Relaxed structures: Ge0.875Sn0.125/Si0.59375Ge0.28125Sn0.125 on Si0.5Ge0.5(001)

Each layer is strained to the substrate's lattice, and an alloy is one quasirandom cell.

Bulk Si0.59375Ge0.28125Sn0.125, strained in its (001) plane (9 Ge, 19 Si and 4 Sn atoms), relaxed in r2SCAN+rVV10:
32
Lattice="7.8362 0 0 0 7.8362 0 0 0 11.3743" pbc="T T T"
Sn 3.926 3.97 0.721
Si 3.928 7.761 0.728
Ge 0 4.033 0.887
Si 0.003 7.728 0.868
Si 5.85 7.745 2.141
Si 1.997 7.794 2.148
Si 1.923 3.947 2.278
Si 5.92 3.99 2.268
Si 2.055 1.928 3.481
Ge 5.784 1.93 3.485
Si 1.962 5.899 3.611
Si 5.875 5.895 3.61
Si 3.887 1.935 4.945
Si 3.934 5.907 4.922
Sn 0.031 1.954 5.01
Si 7.817 5.895 4.963
Ge 3.9 3.957 6.311
Si 3.925 7.807 6.292
Si 0.005 4.067 6.444
Si 7.816 7.7 6.415
Si 1.966 4.084 7.735
Ge 1.975 7.682 7.676
Ge 5.858 3.933 7.815
Ge 5.852 7.821 7.755
Si 5.822 1.929 9.143
Sn 2.014 1.964 9.106
Si 1.983 5.889 9.231
Ge 5.851 5.906 9.269
Si 3.881 5.987 10.588
Ge 4.025 1.831 10.667
Ge 0.036 5.909 10.692
Sn 7.739 1.943 10.781

A superlattice of the two layers (54 Ge, 31 Si and 11 Sn atoms), relaxed in r2SCAN:
96
Lattice="7.8362 0 0 0 7.8362 0 0 0 34.8706" pbc="T T T"
Ge 3.919 0.002 0.725
Ge 3.931 3.904 0.684
Ge 7.824 4.058 0.755
Ge 0.005 7.677 0.848
Ge 1.969 3.963 2.136
Ge 5.869 3.947 2.198
Ge 1.985 7.782 2.223
Ge 5.859 7.793 2.23
Ge 1.878 1.989 3.519
Ge 5.967 1.959 3.608
Ge 2.016 5.834 3.69
Ge 5.831 5.863 3.725
Ge 0.053 1.981 5.097
Sn 3.877 1.98 5.109
Ge 0.024 5.85 5.092
Ge 3.903 5.836 5.223
Ge 0.103 7.824 6.501
Ge 0.029 3.929 6.598
Ge 3.795 7.773 6.648
Ge 3.907 3.957 6.749
Sn 5.91 0.057 8.064
Ge 5.926 3.897 8.077
Ge 1.905 7.798 8.148
Ge 1.927 3.949 8.158
Ge 1.882 1.959 9.554
Ge 5.976 2.066 9.631
Ge 1.94 5.871 9.68
Sn 5.867 5.809 9.775
Ge 0.031 2 11.13
Sn 3.908 1.983 11.155
Ge 0.104 5.852 11.239
Ge 3.793 5.863 11.284
Ge 0.02 0.02 12.568
Ge 0.048 3.914 12.673
Ge 3.896 7.788 12.748
Ge 3.87 3.976 12.797
Ge 1.883 0.013 14.116
Ge 5.918 3.957 14.135
Ge 5.949 7.814 14.075
Ge 1.915 3.928 14.226
Ge 5.985 1.943 15.51
Ge 1.848 1.932 15.584
Ge 1.894 5.929 15.618
Ge 5.94 5.914 15.607
Sn 3.935 1.845 17.04
Ge 3.916 6.01 16.957
Ge 7.818 1.93 17.124
Ge -0.001 5.909 17.155
Si 7.831 0.003 18.574
Ge 0.003 3.912 18.585
Sn 3.913 4.049 18.58
Si 3.921 7.711 18.608
Si 1.955 7.793 19.943
Si 5.879 7.778 19.933
Si 5.957 3.962 20.042
Si 1.88 3.947 20.069
Si 2.054 1.929 21.276
Ge 5.782 1.934 21.301
Si 1.908 5.898 21.408
Si 5.923 5.891 21.373
Si 3.88 1.935 22.748
Si 3.938 5.905 22.667
Sn 0.037 1.955 22.819
Si 7.807 5.894 22.796
Ge 3.9 3.968 24.1
Si 3.926 7.794 24.077
Si 7.816 7.705 24.236
Si 0.004 4.062 24.263
Si 1.971 4.086 25.543
Ge 1.983 7.679 25.487
Ge 5.854 3.93 25.627
Ge 5.845 7.819 25.566
Sn 2.019 1.966 26.923
Si 5.818 1.927 26.963
Si 1.986 5.885 27.046
Ge 5.851 5.903 27.086
Si 3.88 5.978 28.409
Ge 4.027 1.831 28.494
Ge 0.041 5.904 28.516
Sn 7.74 1.939 28.609
Sn 3.932 3.967 29.933
Si 3.929 7.754 29.919
Ge 0.001 4.032 30.101
Si 0.007 7.718 30.077
Si 5.841 7.729 31.338
Si 2.012 7.789 31.354
Si 1.928 3.939 31.494
Si 5.922 3.999 31.493
Si 2.059 1.917 32.702
Ge 5.785 1.912 32.671
Si 1.984 5.897 32.824
Si 5.863 5.907 32.852
Si 3.907 1.938 34.147
Sn 0.017 1.909 34.209
Si 0.006 5.913 34.154
Si 3.921 5.886 34.197
